Relaxed structures from a DFT study of SiH2(NHtBu)2 adsorbed on Si0.5Ge0.5(100)-(2×1), with one H on each dimer atom

They can include metastable forms and reference structures, such as a clean host or a free molecule. Learned potentials proposed many of the starting structures, and made any amorphous part.

A slab (C8Ge56H70N2Si57), relaxed in r2SCAN+rVV10 with the first 64 atoms held:
193
Lattice="15.6507 0 0 0 15.6507 0 0 0 35" pbc="T T F"
H 3.106 1.932 5.044
H 12.511 1.949 5.015
H 0.802 1.977 5.049
H 4.72 1.985 5.044
H 7.021 1.953 5.046
H 8.6 1.961 5.017
H 10.97 1.971 5.021
H 14.876 1.952 5.017
H 0.786 5.855 5
H 3.148 5.877 5.029
H 4.722 5.863 5.037
H 7.016 5.871 5.036
H 8.607 5.855 5.006
H 10.966 5.875 5.018
H 12.543 5.861 5.042
H 14.841 5.87 5.036
H 0.775 9.786 5.017
H 3.144 9.796 5.021
H 4.685 9.774 5.015
H 7.051 9.777 5.017
H 8.627 9.803 5.049
H 10.931 9.757 5.044
H 12.545 9.81 5.044
H 14.847 9.778 5.046
H 0.782 13.68 5.006
H 3.14 13.701 5.018
H 4.718 13.687 5.042
H 7.015 13.696 5.036
H 8.612 13.68 5
H 10.973 13.703 5.029
H 12.547 13.688 5.037
H 14.841 13.697 5.036
Si 1.956 1.956 5.959
Si 5.869 1.956 5.959
Ge 9.782 1.956 5.959
Ge 13.694 1.956 5.959
Ge 1.956 5.869 5.959
Si 5.869 5.869 5.959
Ge 9.782 5.869 5.959
Si 13.694 5.869 5.959
Ge 1.956 9.782 5.959
Ge 5.869 9.782 5.959
Si 9.782 9.782 5.959
Si 13.694 9.782 5.959
Ge 1.956 13.694 5.959
Si 5.869 13.694 5.959
Ge 9.782 13.694 5.959
Si 13.694 13.694 5.959
Ge 1.956 0 7.343
Si 5.869 0 7.343
Si 9.782 0 7.343
Si 13.694 0 7.343
Si 1.956 3.913 7.343
Ge 5.869 3.913 7.343
Ge 9.782 3.913 7.343
Ge 13.694 3.913 7.343
Si 1.956 7.825 7.343
Si 5.869 7.825 7.343
Ge 9.782 7.825 7.343
Si 13.694 7.825 7.343
Ge 1.956 11.738 7.343
Ge 5.869 11.738 7.343
Si 9.782 11.738 7.343
Ge 13.694 11.738 7.343
Ge 7.825 -0.001 8.722
Ge 0.024 3.919 8.743
Si 11.741 3.939 8.716
Si 3.892 3.964 8.704
Ge 0 7.824 8.723
Si 3.914 7.766 8.676
Si 11.766 7.792 8.69
Ge 7.85 11.744 8.743
Si 3.916 11.764 8.714
Si 11.717 11.787 8.703
Si 3.94 15.621 8.688
Si 11.738 15.592 8.674
Ge 7.82 3.954 8.788
Ge 7.795 7.791 8.761
Ge 15.645 11.779 8.788
Ge 15.62 15.618 8.762
Ge 11.758 1.932 9.984
Ge 3.935 1.957 9.989
Ge 3.938 9.76 9.983
Ge 11.764 9.779 9.987
Si 7.802 1.958 10.061
Si 15.627 1.953 10.059
Si 3.938 5.873 10.141
Si 7.804 9.777 10.057
Si 15.629 9.784 10.062
Si 11.762 13.698 10.133
Si 7.792 5.88 10.233
Ge 11.76 5.873 10.175
Ge 15.638 5.875 10.226
Ge 3.935 13.7 10.167
Ge 7.814 13.701 10.224
Si 15.616 13.706 10.23
Ge 1.947 1.933 11.368
Si 5.874 1.935 11.36
Ge 9.773 1.952 11.364
Si 13.695 1.964 11.356
Ge 1.953 9.78 11.361
Si 5.876 9.79 11.359
Ge 9.775 9.753 11.363
Si 13.7 9.757 11.362
Ge 2.009 5.868 11.623
Si 5.844 5.896 11.585
Ge 9.759 5.901 11.64
Ge 1.938 13.732 11.63
Si 5.862 13.694 11.645
Ge 9.837 13.697 11.617
Si 13.665 13.721 11.577
Si 13.689 5.866 11.651
Si 5.871 0.108 12.849
Si 13.704 0.117 12.818
Si 13.674 3.793 12.842
Si 5.885 7.947 12.827
Si 5.854 11.624 12.841
Ge 13.663 11.642 12.848
Si 1.942 0.121 12.911
Ge 9.779 0.107 12.948
Ge 1.966 3.793 12.945
Ge 5.84 3.813 12.854
Ge 9.806 3.808 12.936
Ge 1.961 7.935 12.945
Si 9.767 7.948 12.914
Si 13.699 7.931 12.855
Ge 1.987 11.643 12.926
Ge 9.803 11.618 12.93
Ge 3.923 0.72 14.127
Si 7.771 0.699 14.116
Si 15.623 0.682 14.064
Ge 11.806 0.762 14.147
Ge 15.583 3.129 14.129
Si 3.93 3.164 14.142
Si 11.795 3.205 14.118
Si 7.803 8.522 14.076
Ge 11.75 8.538 14.129
Si 15.606 8.552 14.097
Si 3.972 11.036 14.114
Ge 7.774 10.976 14.127
Si 11.757 10.984 14.14
Ge 15.629 10.993 14.146
Ge 7.8 3.148 14.162
Ge 3.982 8.592 14.151
H 15.576 0.145 15.457
H 7.724 0.163 15.509
H 3.986 3.687 15.539
H 11.834 3.743 15.508
H 7.756 7.987 15.469
H 15.586 8.063 15.501
H 11.8 11.509 15.537
H 4.013 11.58 15.504
H 3.96 0.155 15.556
H 11.866 0.213 15.581
H 15.513 3.611 15.583
H 7.752 3.678 15.606
H 11.787 7.966 15.554
H 4.041 8.051 15.588
H 7.733 11.499 15.572
H 15.582 11.511 15.594
H 14.278 5.873 15.776
H 1.365 5.44 15.977
C 1.617 5.892 16.94
H 14.034 8.07 16.926
H 2.701 6.01 16.989
H 1.168 6.887 16.984
H 1.598 3.158 17.095
Si 14.102 5.769 17.253
H 12.889 4.964 17.561
N 13.975 7.419 17.698
H 12.139 9.392 17.85
C 1.813 3.656 18.042
N 15.33 4.83 17.994
H 2.896 3.756 18.145
C 1.132 5.025 18.099
H 11.395 7.881 18.389
H 14.548 9.913 18.488
H 15.001 4.084 18.591
C 12.101 8.667 18.668
H 1.456 3.016 18.854
C 13.49 8.07 18.92
C 14.463 9.189 19.303
C 1.482 5.713 19.424
H 2.562 5.835 19.532
H 1.016 6.699 19.467
H 15.456 8.781 19.498
H 11.723 9.179 19.556
H 12.706 6.245 19.801
C 13.408 7.046 20.049
H 14.385 6.601 20.246
H 14.122 9.721 20.194
H 1.118 5.124 20.27
H 13.057 7.527 20.963

A slab (C8Ge56H70N2Si57), relaxed in r2SCAN+rVV10 with the first 64 atoms held:
193
Lattice="15.6507 0 0 0 15.6507 0 0 0 35" pbc="T T F"
H 3.106 1.932 5.044
H 12.511 1.949 5.015
H 0.802 1.977 5.049
H 4.72 1.985 5.044
H 7.021 1.953 5.046
H 8.6 1.961 5.017
H 10.97 1.971 5.021
H 14.876 1.952 5.017
H 0.786 5.855 5
H 3.148 5.877 5.029
H 4.722 5.863 5.037
H 7.016 5.871 5.036
H 8.607 5.855 5.006
H 10.966 5.875 5.018
H 12.543 5.861 5.042
H 14.841 5.87 5.036
H 0.775 9.786 5.017
H 3.144 9.796 5.021
H 4.685 9.774 5.015
H 7.051 9.777 5.017
H 8.627 9.803 5.049
H 10.931 9.757 5.044
H 12.545 9.81 5.044
H 14.847 9.778 5.046
H 0.782 13.68 5.006
H 3.14 13.701 5.018
H 4.718 13.687 5.042
H 7.015 13.696 5.036
H 8.612 13.68 5
H 10.973 13.703 5.029
H 12.547 13.688 5.037
H 14.841 13.697 5.036
Si 1.956 1.956 5.959
Si 5.869 1.956 5.959
Ge 9.782 1.956 5.959
Ge 13.694 1.956 5.959
Ge 1.956 5.869 5.959
Si 5.869 5.869 5.959
Ge 9.782 5.869 5.959
Si 13.694 5.869 5.959
Ge 1.956 9.782 5.959
Ge 5.869 9.782 5.959
Si 9.782 9.782 5.959
Si 13.694 9.782 5.959
Ge 1.956 13.694 5.959
Si 5.869 13.694 5.959
Ge 9.782 13.694 5.959
Si 13.694 13.694 5.959
Ge 1.956 0 7.343
Si 5.869 0 7.343
Si 9.782 0 7.343
Si 13.694 0 7.343
Si 1.956 3.913 7.343
Ge 5.869 3.913 7.343
Ge 9.782 3.913 7.343
Ge 13.694 3.913 7.343
Si 1.956 7.825 7.343
Si 5.869 7.825 7.343
Ge 9.782 7.825 7.343
Si 13.694 7.825 7.343
Ge 1.956 11.738 7.343
Ge 5.869 11.738 7.343
Si 9.782 11.738 7.343
Ge 13.694 11.738 7.343
Ge 7.825 0 8.722
Ge 0.024 3.918 8.743
Si 11.74 3.937 8.715
Si 3.893 3.964 8.702
Ge 0 7.826 8.722
Si 3.914 7.77 8.675
Si 11.764 7.793 8.687
Ge 7.85 11.744 8.742
Si 3.915 11.765 8.716
Si 11.717 11.789 8.705
Si 3.94 15.618 8.69
Si 11.74 15.591 8.676
Ge 7.821 3.955 8.788
Ge 7.795 7.791 8.761
Ge 15.646 11.78 8.789
Ge 15.62 15.616 8.762
Ge 11.761 1.933 9.986
Ge 3.941 1.956 9.984
Ge 3.933 9.761 9.988
Ge 11.761 9.779 9.985
Si 7.805 1.96 10.061
Si 15.629 1.951 10.058
Si 3.943 5.875 10.132
Si 7.803 9.777 10.057
Si 15.628 9.785 10.063
Si 11.768 13.699 10.14
Si 7.793 5.881 10.232
Ge 11.754 5.873 10.167
Ge 15.638 5.876 10.222
Ge 3.93 13.698 10.175
Ge 7.813 13.701 10.224
Si 15.617 13.706 10.235
Ge 1.954 1.93 11.359
Si 5.877 1.935 11.36
Ge 9.775 1.953 11.365
Si 13.699 1.962 11.36
Ge 1.948 9.782 11.37
Si 5.873 9.79 11.358
Ge 9.773 9.754 11.363
Si 13.697 9.759 11.357
Ge 2.017 5.876 11.608
Si 5.845 5.898 11.584
Ge 9.759 5.903 11.64
Si 13.681 5.868 11.638
Ge 1.931 13.726 11.646
Si 5.861 13.694 11.645
Ge 9.838 13.695 11.617
Si 13.672 13.719 11.59
Si 5.874 0.109 12.849
Si 13.71 0.12 12.831
Si 13.672 3.802 12.835
Si 5.883 7.948 12.827
Si 13.692 7.928 12.841
Si 5.85 11.623 12.84
Si 1.946 0.127 12.913
Ge 9.78 0.106 12.946
Ge 1.984 3.801 12.918
Ge 5.845 3.815 12.854
Ge 9.808 3.81 12.938
Ge 1.957 7.93 12.944
Si 9.766 7.949 12.915
Ge 9.802 11.617 12.93
Ge 13.666 11.634 12.856
Ge 1.971 11.635 12.952
Ge 3.928 0.724 14.126
Si 7.774 0.699 14.117
Si 15.633 0.726 14.055
Si 3.931 3.168 14.136
Si 11.799 3.202 14.118
Ge 15.601 3.172 14.108
Si 7.8 8.523 14.075
Ge 11.751 8.544 14.124
Si 15.595 8.509 14.105
Si 3.971 11.034 14.118
Ge 7.771 10.977 14.126
Si 11.756 10.988 14.142
Ge 11.806 0.757 14.151
Ge 7.803 3.148 14.164
Ge 3.979 8.589 14.15
Ge 15.612 10.951 14.166
H 7.728 0.163 15.509
H 15.609 0.239 15.461
H 3.968 3.692 15.533
H 11.846 3.745 15.508
H 7.753 7.988 15.469
H 15.549 7.971 15.497
H 11.794 11.509 15.539
H 4.031 11.576 15.507
H 3.969 0.168 15.558
H 11.862 0.202 15.583
H 7.755 3.678 15.607
H 15.56 3.683 15.559
H 4.038 8.043 15.586
H 11.79 7.977 15.552
H 15.536 11.441 15.618
H 7.73 11.5 15.571
H 14.327 13.711 15.79
H 1.411 13.271 15.931
H 14.079 0.274 16.916
C 1.686 13.746 16.877
H 2.771 13.864 16.897
H 1.239 14.742 16.907
H 1.675 11.018 17.101
Si 14.18 13.629 17.271
H 12.976 12.821 17.614
N 14.052 15.284 17.698
H 12.14 1.538 17.87
C 1.912 11.54 18.03
N 15.426 12.708 18.004
H 2.997 11.643 18.103
C 1.23 12.908 18.069
H 11.477 0.004 18.45
H 14.543 2.164 18.411
H 15.114 11.975 18.625
C 12.154 0.824 18.698
C 13.575 0.292 18.92
H 1.576 10.919 18.866
C 14.51 1.459 19.246
H 15.525 1.096 19.422
C 1.612 13.632 19.365
H 2.695 13.755 19.444
H 1.148 14.62 19.393
H 11.778 1.331 19.59
H 12.897 14.109 19.865
H 14.172 2 20.133
C 13.571 14.943 20.073
H 1.268 13.067 20.235
H 14.571 14.544 20.248
H 13.228 15.431 20.986

A slab (C8Ge56H70N2Si57), relaxed in r2SCAN+rVV10 with the first 64 atoms held:
193
Lattice="15.6507 0 0 0 15.6507 0 0 0 35" pbc="T T F"
H 3.106 1.932 5.044
H 12.511 1.949 5.015
H 0.802 1.977 5.049
H 4.72 1.985 5.044
H 7.021 1.953 5.046
H 8.6 1.961 5.017
H 10.97 1.971 5.021
H 14.876 1.952 5.017
H 0.786 5.855 5
H 3.148 5.877 5.029
H 4.722 5.863 5.037
H 7.016 5.871 5.036
H 8.607 5.855 5.006
H 10.966 5.875 5.018
H 12.543 5.861 5.042
H 14.841 5.87 5.036
H 0.775 9.786 5.017
H 3.144 9.796 5.021
H 4.685 9.774 5.015
H 7.051 9.777 5.017
H 8.627 9.803 5.049
H 10.931 9.757 5.044
H 12.545 9.81 5.044
H 14.847 9.778 5.046
H 0.782 13.68 5.006
H 3.14 13.701 5.018
H 4.718 13.687 5.042
H 7.015 13.696 5.036
H 8.612 13.68 5
H 10.973 13.703 5.029
H 12.547 13.688 5.037
H 14.841 13.697 5.036
Si 1.956 1.956 5.959
Si 5.869 1.956 5.959
Ge 9.782 1.956 5.959
Ge 13.694 1.956 5.959
Ge 1.956 5.869 5.959
Si 5.869 5.869 5.959
Ge 9.782 5.869 5.959
Si 13.694 5.869 5.959
Ge 1.956 9.782 5.959
Ge 5.869 9.782 5.959
Si 9.782 9.782 5.959
Si 13.694 9.782 5.959
Ge 1.956 13.694 5.959
Si 5.869 13.694 5.959
Ge 9.782 13.694 5.959
Si 13.694 13.694 5.959
Ge 1.956 0 7.343
Si 5.869 0 7.343
Si 9.782 0 7.343
Si 13.694 0 7.343
Si 1.956 3.913 7.343
Ge 5.869 3.913 7.343
Ge 9.782 3.913 7.343
Ge 13.694 3.913 7.343
Si 1.956 7.825 7.343
Si 5.869 7.825 7.343
Ge 9.782 7.825 7.343
Si 13.694 7.825 7.343
Ge 1.956 11.738 7.343
Ge 5.869 11.738 7.343
Si 9.782 11.738 7.343
Ge 13.694 11.738 7.343
Ge 7.825 0 8.722
Ge 0.025 3.92 8.744
Si 11.74 3.939 8.715
Si 3.891 3.964 8.706
Ge 0 7.824 8.723
Si 3.913 7.767 8.677
Si 11.765 7.793 8.689
Ge 7.851 11.746 8.739
Si 3.914 11.761 8.717
Si 11.716 11.79 8.702
Si 3.94 15.619 8.689
Si 11.739 15.593 8.675
Ge 7.821 3.954 8.787
Ge 7.795 7.791 8.761
Ge 15.647 11.777 8.788
Ge 15.62 15.616 8.762
Ge 11.759 1.934 9.986
Ge 3.938 1.955 9.988
Ge 3.929 9.756 9.991
Ge 11.761 9.783 9.983
Si 7.804 1.96 10.061
Si 15.629 1.952 10.058
Si 3.936 5.874 10.142
Si 7.806 9.78 10.052
Si 15.632 9.782 10.065
Si 11.763 13.7 10.135
Si 7.792 5.879 10.231
Ge 11.757 5.873 10.171
Ge 15.642 5.876 10.227
Ge 3.932 13.697 10.17
Ge 7.814 13.701 10.222
Si 15.617 13.704 10.231
Si 5.878 9.794 11.349
Ge 1.95 1.929 11.366
Si 5.876 1.936 11.361
Ge 9.774 1.953 11.367
Si 13.698 1.965 11.357
Ge 1.947 9.763 11.382
Ge 9.774 9.754 11.362
Si 13.698 9.764 11.352
Ge 2.01 5.878 11.633
Si 5.845 5.896 11.581
Ge 9.758 5.904 11.639
Si 13.687 5.868 11.643
Ge 1.934 13.722 11.637
Si 5.863 13.692 11.641
Ge 9.837 13.697 11.617
Si 13.667 13.721 11.579
Si 5.875 0.105 12.845
Si 13.706 0.119 12.821
Si 13.676 3.798 12.84
Si 13.694 7.937 12.835
Si 5.887 7.951 12.808
Si 5.852 11.623 12.838
Si 1.939 0.116 12.909
Ge 9.78 0.107 12.949
Ge 1.973 3.794 12.936
Ge 5.845 3.815 12.858
Ge 9.806 3.812 12.938
Si 9.765 7.95 12.915
Ge 1.981 11.632 12.939
Ge 9.8 11.618 12.928
Ge 13.665 11.641 12.85
Ge 1.952 7.927 12.988
Ge 3.925 0.706 14.118
Si 7.772 0.698 14.117
Si 15.624 0.686 14.068
Ge 11.807 0.763 14.149
Si 3.93 3.147 14.13
Ge 15.594 3.136 14.119
Si 11.798 3.208 14.117
Si 7.797 8.522 14.07
Ge 11.752 8.544 14.121
Si 15.575 8.534 14.122
Si 3.975 11.031 14.116
Ge 7.771 10.975 14.124
Si 11.755 10.988 14.136
Ge 7.802 3.148 14.166
Ge 4.003 8.588 14.15
Ge 15.621 10.98 14.162
H 7.724 0.162 15.51
H 15.577 0.154 15.463
H 3.985 3.634 15.542
H 11.843 3.75 15.508
H 7.746 7.987 15.463
H 11.797 7.978 15.55
H 15.444 8.022 15.516
H 11.796 11.51 15.533
H 4.024 11.576 15.505
H 3.964 0.15 15.55
H 11.868 0.217 15.584
H 15.543 3.64 15.567
H 7.755 3.678 15.61
H 4.136 8.029 15.57
H 7.73 11.498 15.57
H 15.568 11.513 15.604
H 1.473 6.034 15.789
H 14.508 5.493 16.658
H 2.046 8.187 16.809
H 3.549 5.114 16.862
H 5.92 6.601 16.928
Si 1.881 6.73 17.049
H 5.827 4.911 17.444
N 3.366 5.959 17.386
H 0.849 4.117 17.528
C 14.186 5.629 17.693
C 5.758 5.947 17.788
H 13.651 6.58 17.757
H 13.488 4.827 17.944
H 4.457 8.348 18.015
N 0.67 6.718 18.269
C 4.386 6.215 18.408
H 0.26 7.625 18.45
C 0.481 4.297 18.541
H 6.558 6.115 18.512
C 15.398 5.633 18.634
H 15.455 3.48 18.796
C 4.296 7.671 18.857
H 1.333 4.275 19.221
H 4.191 4.247 19.302
H 3.317 7.886 19.292
C 4.176 5.294 19.615
H 5.052 7.876 19.616
H 3.209 5.499 20.079
C 14.93 5.858 20.072
H 14.421 6.821 20.163
H 14.232 5.078 20.381
H 4.958 5.439 20.364
H 0.132 5.856 20.753

A slab (C8Ge56H70N2Si57), relaxed in r2SCAN+rVV10 with the first 64 atoms held:
193
Lattice="15.6507 0 0 0 15.6507 0 0 0 35" pbc="T T F"
H 3.106 1.932 5.044
H 12.511 1.949 5.015
H 0.802 1.977 5.049
H 4.72 1.985 5.044
H 7.021 1.953 5.046
H 8.6 1.961 5.017
H 10.97 1.971 5.021
H 14.876 1.952 5.017
H 0.786 5.855 5
H 3.148 5.877 5.029
H 4.722 5.863 5.037
H 7.016 5.871 5.036
H 8.607 5.855 5.006
H 10.966 5.875 5.018
H 12.543 5.861 5.042
H 14.841 5.87 5.036
H 0.775 9.786 5.017
H 3.144 9.796 5.021
H 4.685 9.774 5.015
H 7.051 9.777 5.017
H 8.627 9.803 5.049
H 10.931 9.757 5.044
H 12.545 9.81 5.044
H 14.847 9.778 5.046
H 0.782 13.68 5.006
H 3.14 13.701 5.018
H 4.718 13.687 5.042
H 7.015 13.696 5.036
H 8.612 13.68 5
H 10.973 13.703 5.029
H 12.547 13.688 5.037
H 14.841 13.697 5.036
Si 1.956 1.956 5.959
Si 5.869 1.956 5.959
Ge 9.782 1.956 5.959
Ge 13.694 1.956 5.959
Ge 1.956 5.869 5.959
Si 5.869 5.869 5.959
Ge 9.782 5.869 5.959
Si 13.694 5.869 5.959
Ge 1.956 9.782 5.959
Ge 5.869 9.782 5.959
Si 9.782 9.782 5.959
Si 13.694 9.782 5.959
Ge 1.956 13.694 5.959
Si 5.869 13.694 5.959
Ge 9.782 13.694 5.959
Si 13.694 13.694 5.959
Ge 1.956 0 7.343
Si 5.869 0 7.343
Si 9.782 0 7.343
Si 13.694 0 7.343
Si 1.956 3.913 7.343
Ge 5.869 3.913 7.343
Ge 9.782 3.913 7.343
Ge 13.694 3.913 7.343
Si 1.956 7.825 7.343
Si 5.869 7.825 7.343
Ge 9.782 7.825 7.343
Si 13.694 7.825 7.343
Ge 1.956 11.738 7.343
Ge 5.869 11.738 7.343
Si 9.782 11.738 7.343
Ge 13.694 11.738 7.343
Ge 7.825 0.001 8.722
Ge 0.025 3.92 8.744
Si 11.74 3.939 8.715
Si 3.891 3.964 8.705
Ge 0 7.824 8.723
Si 3.913 7.767 8.677
Si 11.765 7.793 8.689
Ge 7.852 11.747 8.739
Si 3.914 11.761 8.716
Si 11.716 11.789 8.702
Si 3.94 15.619 8.689
Si 11.739 15.593 8.675
Ge 7.821 3.954 8.786
Ge 7.795 7.791 8.76
Ge 15.647 11.777 8.788
Ge 15.62 15.616 8.762
Ge 11.759 1.933 9.985
Ge 3.938 1.956 9.988
Ge 3.93 9.757 9.99
Ge 11.762 9.782 9.984
Si 7.803 1.96 10.061
Si 15.629 1.952 10.057
Si 3.936 5.874 10.141
Si 7.807 9.78 10.051
Si 15.633 9.782 10.065
Si 11.764 13.699 10.135
Si 7.793 5.879 10.23
Ge 11.758 5.873 10.171
Ge 15.642 5.876 10.227
Ge 3.933 13.698 10.17
Ge 7.815 13.702 10.222
Si 15.617 13.704 10.231
Si 5.879 9.796 11.348
Ge 1.95 1.93 11.365
Si 5.876 1.937 11.361
Ge 9.774 1.953 11.366
Si 13.698 1.964 11.356
Ge 1.948 9.764 11.381
Ge 9.774 9.754 11.361
Si 13.699 9.763 11.354
Ge 2.011 5.877 11.631
Si 5.846 5.896 11.579
Ge 9.759 5.904 11.639
Si 13.687 5.868 11.642
Ge 1.934 13.721 11.637
Si 5.863 13.693 11.642
Ge 9.837 13.697 11.617
Si 13.668 13.72 11.58
Si 5.875 0.106 12.845
Si 13.706 0.119 12.82
Si 13.676 3.798 12.838
Si 13.696 7.936 12.837
Si 5.889 7.952 12.805
Si 5.853 11.624 12.837
Si 1.94 0.117 12.909
Ge 9.78 0.107 12.949
Ge 1.973 3.795 12.935
Ge 5.844 3.816 12.859
Ge 9.806 3.812 12.937
Si 9.766 7.949 12.915
Ge 1.982 11.632 12.94
Ge 9.801 11.618 12.928
Ge 13.667 11.64 12.852
Ge 1.955 7.927 12.985
Ge 3.925 0.708 14.119
Si 7.772 0.699 14.117
Si 15.625 0.686 14.067
Ge 11.807 0.763 14.148
Si 3.929 3.15 14.132
Ge 15.594 3.135 14.117
Si 11.798 3.207 14.117
Si 7.798 8.523 14.068
Ge 11.754 8.543 14.121
Si 15.578 8.531 14.123
Ge 4.006 8.588 14.146
Si 3.976 11.029 14.116
Ge 7.772 10.975 14.124
Si 11.756 10.987 14.136
Ge 7.802 3.149 14.167
Ge 15.623 10.977 14.164
H 7.724 0.163 15.51
H 15.577 0.155 15.462
H 3.98 3.639 15.543
H 11.844 3.75 15.507
H 7.747 7.987 15.462
H 11.797 7.977 15.55
H 15.452 8.014 15.516
H 11.796 11.509 15.534
H 4.025 11.573 15.505
H 3.963 0.151 15.551
H 11.868 0.218 15.584
H 15.542 3.638 15.564
H 7.756 3.679 15.61
H 4.146 8.021 15.562
H 7.731 11.497 15.57
H 15.571 11.51 15.606
H 1.558 6.053 15.773
H 14.564 5.474 16.656
H 2.071 8.214 16.808
H 3.651 5.172 16.87
H 6.013 6.631 16.958
Si 1.942 6.752 17.039
H 0.96 4.124 17.45
N 3.448 6.021 17.378
H 5.903 4.961 17.535
C 14.26 5.569 17.701
C 5.83 6.01 17.837
H 13.698 6.501 17.805
H 13.591 4.739 17.942
H 4.535 8.423 17.954
N 0.726 6.699 18.252
C 4.446 6.304 18.417
H 0.294 7.593 18.448
C 0.608 4.27 18.474
C 15.492 5.583 18.615
H 6.613 6.203 18.573
H 15.609 3.428 18.721
C 4.355 7.776 18.815
H 1.474 4.252 19.137
H 3.369 8.011 19.225
H 4.229 4.368 19.375
C 4.202 5.426 19.65
H 5.098 8.003 19.581
H 3.222 5.645 20.078
C 15.053 5.763 20.068
H 14.524 6.711 20.194
H 14.38 4.96 20.375
H 4.963 5.6 20.415
H 0.271 5.766 20.729
